Relaxed structures: P6/mmm NbB2(10-11) on Fm-3m Cu(110)

4 cells of NbB2(10-11) on 6 of Cu(110), with [1-210] along [1-1-1]; the film is strained by +2.4% and −0.2% in the plane and +0.0% along its normal. The learned potential PET-MAD placed the film on the substrate, for up to three pairs of terminations. DFT then relaxed up to 6 Å on each side of the interface, with the rest of the substrate held and the rest of the film rigid, and the same atoms of each slab alone.

The interface (48 B, 60 Cu and 24 Nb atoms), relaxed in r2SCAN+rVV10:
132
Lattice="5.0479 3.5694 0 -5.0479 7.1388 0 0 0 38.4" pbc="T T F"
Cu -1.258 1.783 7.316
Cu 1.266 1.783 7.316
Cu -3.782 5.352 7.316
Cu -1.258 5.352 7.316
Cu 1.266 5.352 7.316
Cu -1.258 8.921 7.316
Cu -2.52 3.568 8.451
Cu 0.004 3.568 8.451
Cu 2.528 3.568 8.451
Cu -5.044 7.137 8.451
Cu -2.52 7.137 8.451
Cu 0.004 7.137 8.451
Cu -1.257 1.785 9.749
Cu 1.267 1.785 9.749
Cu -3.781 5.354 9.749
Cu -1.257 5.354 9.749
Cu 1.267 5.354 9.749
Cu -1.257 8.924 9.749
Cu 0.001 0 10.983
Cu -2.523 3.569 10.983
Cu 0.001 3.569 10.983
Cu 2.525 3.569 10.983
Cu -2.523 7.139 10.983
Cu 0.001 7.139 10.983
Cu -1.262 1.785 12.222
Cu 1.262 1.785 12.222
Cu -3.786 5.354 12.222
Cu -1.262 5.354 12.222
Cu 1.262 5.354 12.222
Cu -1.262 8.924 12.222
Cu -0.005 7.097 13.422
Cu 0.035 0.026 13.459
Cu -2.487 3.535 13.461
Cu 0.042 3.565 13.532
Cu 2.543 3.592 13.537
Cu -2.552 7.15 13.507
Cu -1.256 8.898 14.583
Cu -1.156 1.78 14.748
Cu -1.303 5.315 14.716
Cu 1.311 5.388 14.718
Cu 1.283 8.834 14.661
Cu 1.345 1.962 15.058
Cu -0.074 7.085 15.849
Cu 0.014 10.586 15.872
Cu -2.405 3.414 16.02
Cu -2.65 7.058 16.027
Cu 0.106 3.909 16.157
Cu 2.559 4.06 16.465
Cu -1.51 8.996 16.861
Cu -0.336 1.835 17.136
Cu 1.164 8.577 17.085
Cu -1.224 5.618 17.268
Cu 1.101 5.931 17.893
Cu -1.775 3.671 18.332
Cu -3.24 8.336 18.257
Cu -0.223 10.3 18.332
Cu 0.802 3.475 18.59
Cu -0.609 7.658 18.669
Cu 3.107 4.836 18.764
Cu -2.927 5.995 18.87
B -1.015 3.009 20.118
B 1.483 4.842 20.099
B -2.296 7.529 20.13
B 0.253 9.273 20.101
Nb 0.387 1.043 20.538
Nb 2.925 2.773 20.511
Nb -0.83 5.46 20.497
Nb 1.654 7.256 20.509
B 0.572 3.454 20.737
B 3.09 5.236 20.798
B -3.22 6.145 20.845
B -0.686 7.915 20.759
B 1.243 2.505 22.183
B 3.766 4.275 22.183
B -2.528 5.164 22.177
B -0.017 6.958 22.175
Nb -1.105 3.145 22.535
Nb 1.419 4.927 22.533
Nb -2.369 7.612 22.538
Nb 0.152 9.395 22.529
B 0.317 1.135 22.868
B 2.842 2.913 22.861
B -0.937 5.589 22.856
B 1.583 7.374 22.859
B -0.273 4.646 24.261
B 2.251 6.431 24.26
B -4.061 7.324 24.263
B -1.535 9.11 24.265
Nb 1.149 2.633 24.621
Nb 3.673 4.42 24.621
Nb -2.638 5.313 24.617
Nb -0.112 7.095 24.616
B -1.203 3.283 24.95
B 1.321 5.068 24.95
B -2.465 7.745 24.95
B 0.059 9.53 24.95
B -0.538 2.343 26.342
B 1.986 4.128 26.342
B -1.8 6.805 26.342
B 0.724 8.59 26.342
Nb -0.383 4.803 26.688
Nb 2.141 6.588 26.688
Nb -4.169 7.48 26.688
Nb -1.645 9.265 26.688
B 1.041 2.787 27.036
B 3.565 4.572 27.036
B -2.745 5.464 27.036
B -0.221 7.249 27.036
B 1.704 1.848 28.433
B 4.228 3.633 28.433
B -2.081 4.525 28.433
B 0.443 6.31 28.433
Nb -0.659 2.516 28.761
Nb 1.865 4.301 28.761
Nb -1.921 6.978 28.761
Nb 0.603 8.762 28.761
B -0.483 4.943 29.124
B 2.04 6.728 29.124
B -4.269 7.62 29.124
B -1.746 9.405 29.124
B 0.167 4.026 30.724
B 2.691 5.811 30.724
B -3.619 6.703 30.724
B -1.095 8.488 30.724
Nb 1.591 2.012 30.76
Nb 4.115 3.797 30.76
Nb -2.195 4.689 30.76
Nb 0.329 6.474 30.76
B -0.724 2.607 31.137
B 1.8 4.392 31.137
B -1.986 7.069 31.137
B 0.538 8.854 31.137

The strained slab of P6/mmm NbB2(10-11) alone (48 B and 24 Nb atoms), relaxed in r2SCAN+rVV10:
72
Lattice="5.0479 3.5694 0 -5.0479 7.1388 0 0 0 24" pbc="T T F"
B -0.984 3.028 6.515
B 1.54 4.813 6.515
B -2.246 7.489 6.515
B 0.278 9.274 6.515
Nb 0.464 0.981 6.909
Nb 2.988 2.765 6.909
B 0.638 3.411 6.884
B 3.162 5.196 6.884
Nb -0.798 5.442 6.909
B -3.148 6.088 6.884
Nb 1.726 7.227 6.909
B -0.624 7.873 6.884
B 1.293 2.486 8.531
B 3.817 4.271 8.531
B -2.493 5.163 8.531
B 0.031 6.948 8.531
Nb -1.052 3.124 8.902
Nb 1.472 4.909 8.902
Nb -2.314 7.586 8.902
Nb 0.21 9.371 8.902
B 0.377 1.104 9.216
B 2.901 2.889 9.216
B -0.885 5.566 9.216
B 1.639 7.351 9.216
B -0.209 4.61 10.612
B 2.315 6.394 10.612
B -3.995 7.287 10.612
B -1.471 9.071 10.612
Nb 1.222 2.586 10.968
Nb 3.746 4.371 10.968
Nb -2.564 5.263 10.968
Nb -0.04 7.048 10.968
B -1.138 3.246 11.304
B 1.386 5.031 11.304
B -2.4 7.708 11.304
B 0.124 9.493 11.304
B -0.473 2.306 12.695
B 2.051 4.091 12.695
B -1.735 6.768 12.695
B 0.789 8.553 12.695
Nb -0.319 4.766 13.042
Nb 2.205 6.551 13.042
Nb -4.105 7.443 13.042
Nb -1.581 9.228 13.042
B 1.105 2.75 13.39
B 3.629 4.535 13.39
B -2.68 5.427 13.39
B -0.157 7.212 13.39
B 1.769 1.812 14.787
B 4.293 3.596 14.787
B -2.017 4.489 14.787
B 0.507 6.273 14.787
Nb -0.595 2.479 15.114
Nb 1.929 4.264 15.114
Nb -1.857 6.941 15.114
Nb 0.667 8.725 15.114
B -0.419 4.906 15.478
B 2.105 6.691 15.478
B -4.205 7.583 15.478
B -1.681 9.368 15.478
Nb 1.655 1.975 17.114
Nb 4.179 3.76 17.114
B 0.231 3.989 17.078
Nb -2.131 4.652 17.114
B 2.755 5.774 17.078
Nb 0.393 6.437 17.114
B -3.555 6.666 17.078
B -1.031 8.451 17.078
B -0.659 2.571 17.491
B 1.865 4.355 17.491
B -1.921 7.032 17.491
B 0.603 8.817 17.491
